Relaxed surfaces of WAlGe (P3212)

Miller indices refer to the conventional cell with roughly a = 4.8 Å, c = 6.7 Å. A slab's termination, or an adsorbate's site, needn't be the most stable one. Unless it was free, the lattice is the bulk crystal's, which may come from another functional.

A (0001) slab (6 Al, 6 Ge and 6 W atoms), relaxed in RPBE:
18
Lattice="4.8778 0 0 -2.4389 4.2243 0 0 0 26.0051" pbc="T T F"
Ge 3.435 0.826 7.062
Al 0.891 2.181 7.241
W -1.617 3.619 7.599
W 1.394 3.599 9.514
Ge 1.373 0.844 9.638
Al -1.089 2.114 9.611
Al 2.52 0.008 11.865
W 0.064 1.398 11.887
Ge 2.511 2.798 11.856
Ge 3.679 0.775 14.149
Al 1.267 2.178 14.14
W -1.196 3.581 14.118
Ge 1.417 0.767 16.367
Al -1.153 2.225 16.394
W 1.374 3.632 16.491
W -0.113 1.014 18.406
Al -0.105 3.906 18.764
Ge 2.433 2.562 18.943

A (0001) slab with C added as an adsorbate (18 Al, 1 C, 18 Ge and 18 W atoms), relaxed in RPBE with the first 27 atoms held:
55
Lattice="0 8.4486 0 -7.3167 4.2243 0 0 0 26.0051" pbc="T T F"
Ge -3.881 5.05 5.812
Ge -6.32 9.275 5.812
Ge -1.443 9.275 5.812
Al -6.425 6.405 5.991
Al -1.548 6.405 5.991
Al -3.986 10.629 5.991
W -1.617 3.619 6.349
W -4.056 7.843 6.349
W -6.495 12.068 6.349
W -3.484 3.599 8.264
W -5.923 7.823 8.264
W -1.045 7.823 8.264
Al -1.089 2.114 8.361
Ge -5.944 5.068 8.388
Ge -1.066 5.068 8.388
Al -3.528 6.338 8.361
Ge -3.505 9.293 8.388
Al -5.967 10.562 8.361
Ge -2.367 2.798 10.606
Al -4.797 4.233 10.615
W -7.252 5.622 10.637
W -2.375 5.622 10.637
Ge -4.806 7.022 10.606
Al -7.236 8.457 10.615
Al -2.358 8.457 10.615
W -4.813 9.846 10.637
Ge -7.245 11.247 10.606
Ge -1.18 0.733 12.893
Al -3.59 2.142 12.878
W -6.061 3.561 12.87
W -1.18 3.559 12.869
Ge -3.63 4.998 12.874
Al -6.042 6.364 12.858
Al -1.168 6.408 12.909
W -3.629 7.799 12.885
Ge -6.075 9.232 12.893
W -3.55 3.576 15.106
Ge -1.105 4.914 15.113
Ge -5.968 4.981 15.081
Al -3.691 6.356 15.137
W -6.039 7.768 15.107
Ge -3.572 9.209 15.139
Al -1.219 2.189 15.166
Al -6.075 10.624 15.163
W -1.194 7.762 15.396
W -0.083 1.08 17.187
W -2.161 5.998 17.189
W -4.891 9.805 17.26
Al -4.862 4.172 17.376
Al -7.289 8.361 17.423
Ge -4.927 7.009 17.536
Ge -2.464 2.972 17.563
C -1.065 7.727 17.663
Al -2.737 8.693 17.792
Ge -6.818 10.921 18.447

A (0001) slab with C added as an adsorbate (18 Al, 1 C, 18 Ge and 18 W atoms), relaxed in RPBE with the first 27 atoms held:
55
Lattice="0 8.4486 0 -7.3167 4.2243 0 0 0 26.0051" pbc="T T F"
Ge -3.881 5.05 5.812
Ge -6.32 9.275 5.812
Ge -1.443 9.275 5.812
Al -6.425 6.405 5.991
Al -1.548 6.405 5.991
Al -3.986 10.629 5.991
W -1.617 3.619 6.349
W -4.056 7.843 6.349
W -6.495 12.068 6.349
W -3.484 3.599 8.264
W -5.923 7.823 8.264
W -1.045 7.823 8.264
Al -1.089 2.114 8.361
Ge -5.944 5.068 8.388
Ge -1.066 5.068 8.388
Al -3.528 6.338 8.361
Ge -3.505 9.293 8.388
Al -5.967 10.562 8.361
Ge -2.367 2.798 10.606
Al -4.797 4.233 10.615
W -7.252 5.622 10.637
W -2.375 5.622 10.637
Ge -4.806 7.022 10.606
Al -7.236 8.457 10.615
Al -2.358 8.457 10.615
W -4.813 9.846 10.637
Ge -7.245 11.247 10.606
Al -3.607 2.155 12.832
Ge -1.193 0.815 12.9
W -6.085 3.568 12.868
W -1.189 3.576 12.879
Ge -3.632 5.029 12.887
Al -6.043 6.384 12.865
Al -1.167 6.408 12.88
W -3.636 7.79 12.944
Ge -6.091 9.23 12.885
W -3.542 3.585 15.076
Ge -5.848 5.005 15.084
Ge -0.999 5.011 15.117
W -5.851 7.791 15.141
Ge -3.443 9.264 15.119
W -1.032 7.927 15.171
Al -5.994 10.648 15.165
Al -1.165 2.328 15.276
Al -3.418 6.36 15.317
W -0.07 0.969 17.18
W -2.422 4.282 17.224
W -4.897 9.455 17.216
Al -5.005 3.819 17.469
Al -2.519 8.173 17.452
C -1.278 2.614 17.599
Ge -4.857 6.737 17.65
Al -7.095 8.196 17.557
Ge -0.002 6.734 17.693
Ge -3.109 2.192 18.751

A (0001) slab with O added as an adsorbate (18 Al, 18 Ge, 1 O and 18 W atoms), relaxed in RPBE with the first 27 atoms held:
55
Lattice="0 8.4486 0 -7.3167 4.2243 0 0 0 26.0051" pbc="T T F"
Ge -3.881 5.05 5.812
Ge -6.32 9.275 5.812
Ge -1.443 9.275 5.812
Al -6.425 6.405 5.991
Al -1.548 6.405 5.991
Al -3.986 10.629 5.991
W -1.617 3.619 6.349
W -4.056 7.843 6.349
W -6.495 12.068 6.349
W -3.484 3.599 8.264
W -5.923 7.823 8.264
W -1.045 7.823 8.264
Al -1.089 2.114 8.361
Ge -5.944 5.068 8.388
Ge -1.066 5.068 8.388
Al -3.528 6.338 8.361
Ge -3.505 9.293 8.388
Al -5.967 10.562 8.361
Ge -2.367 2.798 10.606
Al -4.797 4.233 10.615
W -7.252 5.622 10.637
W -2.375 5.622 10.637
Ge -4.806 7.022 10.606
Al -7.236 8.457 10.615
Al -2.358 8.457 10.615
W -4.813 9.846 10.637
Ge -7.245 11.247 10.606
Ge -1.198 0.801 12.896
Al -3.616 2.16 12.858
W -6.082 3.591 12.871
W -1.207 3.573 12.906
Ge -3.652 5.013 12.874
Al -6.044 6.41 12.907
Al -1.163 6.368 12.867
W -3.628 7.798 12.864
Ge -6.074 9.211 12.906
W -3.518 3.594 15.109
Ge -5.951 4.99 15.133
Ge -1.032 4.98 15.134
Al -3.575 6.398 15.116
W -1.064 7.798 15.097
Ge -3.436 9.228 15.069
Al -6.021 10.675 15.139
Al -1.137 2.178 15.243
W -5.91 7.872 15.27
W -4.907 9.511 17.137
W -2.444 5.39 17.197
Al -4.984 4.04 17.43
W -7.293 5.432 17.372
Al -2.317 8.359 17.439
Ge -2.757 2.785 17.613
Ge -0.046 6.907 17.569
Ge -4.516 6.987 17.636
Al -0.025 4.138 17.655
O -7.314 6.782 18.645

A (0001) slab with O added as an adsorbate (18 Al, 18 Ge, 1 O and 18 W atoms), relaxed in RPBE with the first 27 atoms held:
55
Lattice="0 8.4486 0 -7.3167 4.2243 0 0 0 26.0051" pbc="T T F"
Ge -3.881 5.05 5.812
Ge -6.32 9.275 5.812
Ge -1.443 9.275 5.812
Al -6.425 6.405 5.991
Al -1.548 6.405 5.991
Al -3.986 10.629 5.991
W -1.617 3.619 6.349
W -4.056 7.843 6.349
W -6.495 12.068 6.349
W -3.484 3.599 8.264
W -5.923 7.823 8.264
W -1.045 7.823 8.264
Al -1.089 2.114 8.361
Ge -5.944 5.068 8.388
Ge -1.066 5.068 8.388
Al -3.528 6.338 8.361
Ge -3.505 9.293 8.388
Al -5.967 10.562 8.361
Ge -2.367 2.798 10.606
Al -4.797 4.233 10.615
W -7.252 5.622 10.637
W -2.375 5.622 10.637
Ge -4.806 7.022 10.606
Al -7.236 8.457 10.615
Al -2.358 8.457 10.615
W -4.813 9.846 10.637
Ge -7.245 11.247 10.606
W -6.082 3.605 12.849
Ge -1.201 0.807 12.897
Al -3.614 2.167 12.861
W -1.203 3.576 12.892
Ge -3.657 5.009 12.891
Al -6.044 6.398 12.907
Al -1.167 6.381 12.867
W -3.637 7.799 12.88
Ge -6.086 9.223 12.884
W -3.519 3.572 15.138
Ge -1.065 4.991 15.119
W -1.096 7.8 15.089
Ge -3.423 9.243 15.078
Al -6.037 10.694 15.11
Ge -6.009 4.989 15.165
Al -3.6 6.384 15.152
W -5.894 7.9 15.203
Al -1.084 2.163 15.253
W -4.921 9.573 17.11
W -2.424 5.45 17.234
Al -2.407 8.283 17.417
Al -4.884 4.086 17.452
Al -0.044 4.1 17.475
Ge -0.012 6.889 17.491
Ge -2.524 2.755 17.572
Ge -4.754 6.938 17.624
W -7.261 5.491 17.746
O -0.003 1.319 19.473

A (0001) slab (18 Al, 18 Ge and 18 W atoms), relaxed in RPBE with the first 27 atoms held:
54
Lattice="0 8.4486 0 -7.3167 4.2243 0 0 0 26.0051" pbc="T T F"
Ge -3.881 5.05 5.812
Ge -6.32 9.275 5.812
Ge -1.443 9.275 5.812
Al -6.425 6.405 5.991
Al -1.548 6.405 5.991
Al -3.986 10.629 5.991
W -1.617 3.619 6.349
W -4.056 7.843 6.349
W -6.495 12.068 6.349
W -3.484 3.599 8.264
W -5.923 7.823 8.264
W -1.045 7.823 8.264
Al -1.089 2.114 8.361
Ge -5.944 5.068 8.388
Ge -1.066 5.068 8.388
Al -3.528 6.338 8.361
Ge -3.505 9.293 8.388
Al -5.967 10.562 8.361
Ge -2.367 2.798 10.606
Al -4.797 4.233 10.615
W -7.252 5.622 10.637
W -2.375 5.622 10.637
Ge -4.806 7.022 10.606
Al -7.236 8.457 10.615
Al -2.358 8.457 10.615
W -4.813 9.846 10.637
Ge -7.245 11.247 10.606
Ge -1.199 0.775 12.897
Al -3.609 2.178 12.888
W -6.074 3.582 12.867
W -1.197 3.583 12.868
Ge -3.639 5 12.897
Al -6.048 6.403 12.888
Al -1.17 6.403 12.889
W -3.635 7.808 12.868
Ge -6.078 9.224 12.897
Al -1.152 2.226 15.142
Ge -5.899 4.996 15.112
Ge -1.02 4.995 15.116
Al -3.589 6.449 15.143
Ge -3.46 9.219 15.115
Al -6.029 10.675 15.142
W -3.503 3.632 15.236
W -5.941 7.857 15.236
W -1.063 7.859 15.237
W -0.11 1.018 17.155
W -2.544 5.247 17.156
W -4.986 9.469 17.157
Al -4.983 3.912 17.505
Al -0.101 3.914 17.509
Al -2.541 8.134 17.51
Ge -2.451 2.562 17.686
Ge -4.889 6.785 17.688
Ge -0.016 6.785 17.688
